Relaxed surfaces of HgZnS2 (I-42d)

Miller indices refer to the conventional cell with roughly a = 5.7 Å, c = 11.3 Å. A slab's termination, or an adsorbate's site, needn't be the most stable one. Unless it was free, the lattice is the bulk crystal's, which may come from another functional.

A (110) slab (6 Hg, 12 S and 6 Zn atoms), relaxed in r2SCAN:
24
Lattice="6.8695 0 0 -2.1667 6.5188 0 0 0 24.4637" pbc="T T F"
S 2.55 5.795 6.926
S -0.096 2.31 7.2
Hg 2.012 3.491 7.593
Zn 6.651 0.113 7.735
Hg 3.547 0.021 9.053
Zn -1.038 3.194 9.13
S -1.003 5.546 9.145
S 3.609 2.534 9.383
S 0.197 2.499 11.038
Zn 2.42 3.222 11.286
S 2.358 5.566 11.302
Hg -2.121 6.464 11.333
Hg -1.038 3.205 13.13
S 3.441 2.306 13.162
Zn 1.336 6.482 13.178
S -0.886 5.758 13.426
S 2.526 5.794 15.081
S 0.08 2.286 15.319
Zn -2.121 6.454 15.334
Hg 2.463 3.28 15.411
Zn 5.568 3.372 16.729
Hg 3.096 0.231 16.871
S -1.179 5.57 17.264
S 3.633 2.535 17.538

A (102) slab (12 Hg, 24 S and 12 Zn atoms), relaxed in r2SCAN:
48
Lattice="5.6838 0 0 0 15.9175 0 0 0 24.3598" pbc="T T F"
S 4.378 2.181 6.907
S 4.506 5.97 7.012
S 4.088 13.887 7.087
S 4.184 9.728 7.214
Hg 5.354 0.019 7.627
Zn 5.415 4.022 7.707
Hg 5.353 11.853 7.704
Zn 5.4 7.915 7.757
Hg 2.911 5.968 8.943
Hg 2.917 1.946 8.953
Zn 2.895 9.883 9.126
Zn 2.925 13.871 9.091
S 1.457 8.039 9.195
S 1.681 11.886 9.218
S 1.348 3.955 9.288
S 1.528 15.749 9.335
S 4.354 13.979 10.994
S 4.531 1.912 11.084
S 4.278 5.734 11.229
S 4.132 9.86 11.161
Zn 0.083 15.846 11.216
Zn 0.056 3.913 11.275
Hg 0.087 11.832 11.281
Hg 0.022 7.832 11.397
Hg 2.864 1.918 12.963
S 1.436 4.015 13.13
Zn 2.898 5.836 13.085
Zn 2.925 9.821 13.144
Hg 2.929 13.835 13.079
S 1.29 15.807 13.199
S 1.689 7.837 13.276
S 1.512 11.688 13.366
S 4.37 9.918 15.025
S 4.19 5.794 15.072
S 4.523 13.78 15.142
S 4.299 1.71 15.165
Zn 0.053 15.784 15.233
Zn 0.083 11.796 15.269
Hg 0.069 3.781 15.417
Hg 0.075 7.804 15.407
Zn 2.558 1.834 16.602
Zn 2.573 5.727 16.653
Hg 2.512 9.73 16.732
Hg 2.511 13.814 16.656
S 1.342 0.021 17.146
S 1.664 3.779 17.348
S 1.246 11.78 17.273
S 1.536 7.569 17.453

A (100) slab (8 Hg, 16 S and 8 Zn atoms), relaxed in r2SCAN:
32
Lattice="5.6838 0 0 0 11.1421 0 0 0 25.5075" pbc="T T F"
Hg 2.895 2.714 8.195
S 1.335 6.874 8.227
Zn 2.771 8.448 8.204
S 4.615 4.267 8.394
S 4.216 9.998 8.429
S 1.205 1.175 8.621
Zn 2.804 0.007 9.943
Zn 0 2.769 9.898
Hg 2.898 5.591 9.865
Hg 5.663 8.392 9.851
S 4.226 1.421 11.169
S 1.252 4.183 11.299
S 1.627 9.712 11.354
S 4.283 6.991 11.511
Zn 0.025 5.58 12.713
Hg 5.655 11.114 12.712
Hg 2.813 2.814 12.795
Zn 2.867 8.348 12.794
S 1.441 6.936 13.996
S 4.469 4.215 14.154
S 4.094 9.744 14.209
S 1.384 1.365 14.339
Zn 2.841 0.017 15.609
Zn 5.646 2.778 15.564
Hg 0.056 8.336 15.643
Hg 2.821 5.535 15.657
S 4.047 1.611 16.887
S 1.374 3.929 17.078
S 1.773 9.661 17.114
Hg 0.053 0.072 17.312
Zn 5.613 5.48 17.304
S 4.177 7.053 17.28

A (103) slab (16 Hg, 32 S and 16 Zn atoms), relaxed in r2SCAN with the first 22 atoms held:
64
Lattice="10.5735 0 0 3.0553 10.9492 0 0 0 26.5764" pbc="T T F"
Zn 11.157 2.788 11.345
Zn 12.685 8.262 11.345
S 2.793 3.444 11.734
S 4.321 8.918 11.734
Zn 4.343 1.739 12.122
Zn 5.871 7.213 12.122
S 6.447 2.627 12.618
S 7.975 8.101 12.618
Hg 8.102 0.69 12.9
Hg 9.63 6.164 12.9
S 10.416 1.722 13.288
S 11.944 7.197 13.288
Hg 2.815 5.115 13.677
Hg 4.343 10.59 13.677
S 3.707 0.441 13.959
S 5.234 5.916 13.959
Zn 6.574 4.066 14.454
Zn 8.102 9.541 14.454
S 8.783 4.722 14.843
S 10.311 10.197 14.843
Zn 10.334 3.017 15.231
Zn 11.861 8.492 15.231
S 11.732 9.969 6.941
Hg 3.261 9.125 7.339
S 3.884 3.45 7.628
S 5.621 8.913 7.604
Hg 1.955 2.36 8.332
S 7.459 2.286 8.371
S 8.909 7.695 8.465
Zn 5.276 1.951 8.65
Zn 6.715 7.272 8.745
Zn 8.633 0.33 8.752
S 1.982 6.965 9.406
Zn 10.387 6.345 9.475
S 10.902 1.219 9.568
Hg 3.512 5.06 9.776
Hg 5.251 10.209 9.777
S 4.468 0.445 10.182
S 5.932 5.809 10.254
Hg 7.436 3.616 10.463
Hg 9.023 9.24 10.468
S 9.798 4.617 10.846
S 11.364 10.156 10.849
S 1.874 3.884 15.738
S 3.394 9.427 15.724
Hg 3.37 1.805 16.137
Hg 4.942 7.436 16.073
S 5.776 2.971 16.343
S 7.351 8.419 16.371
Hg 7.159 0.825 16.804
Hg 8.991 6.459 16.816
S 9.763 1.547 17.021
Zn 2.244 5.678 17.101
S 11.279 7.326 17.172
Zn 5.847 4.684 17.827
Zn 3.729 10.527 17.825
Zn 7.442 10.069 17.912
S 4.185 6.134 18.128
S 2.712 0.593 18.184
Hg 8.911 3.355 18.238
S 7.781 5.275 18.911
S 9.254 10.901 19.006
Hg 11.367 9.838 19.267
S 3.025 9.448 19.652
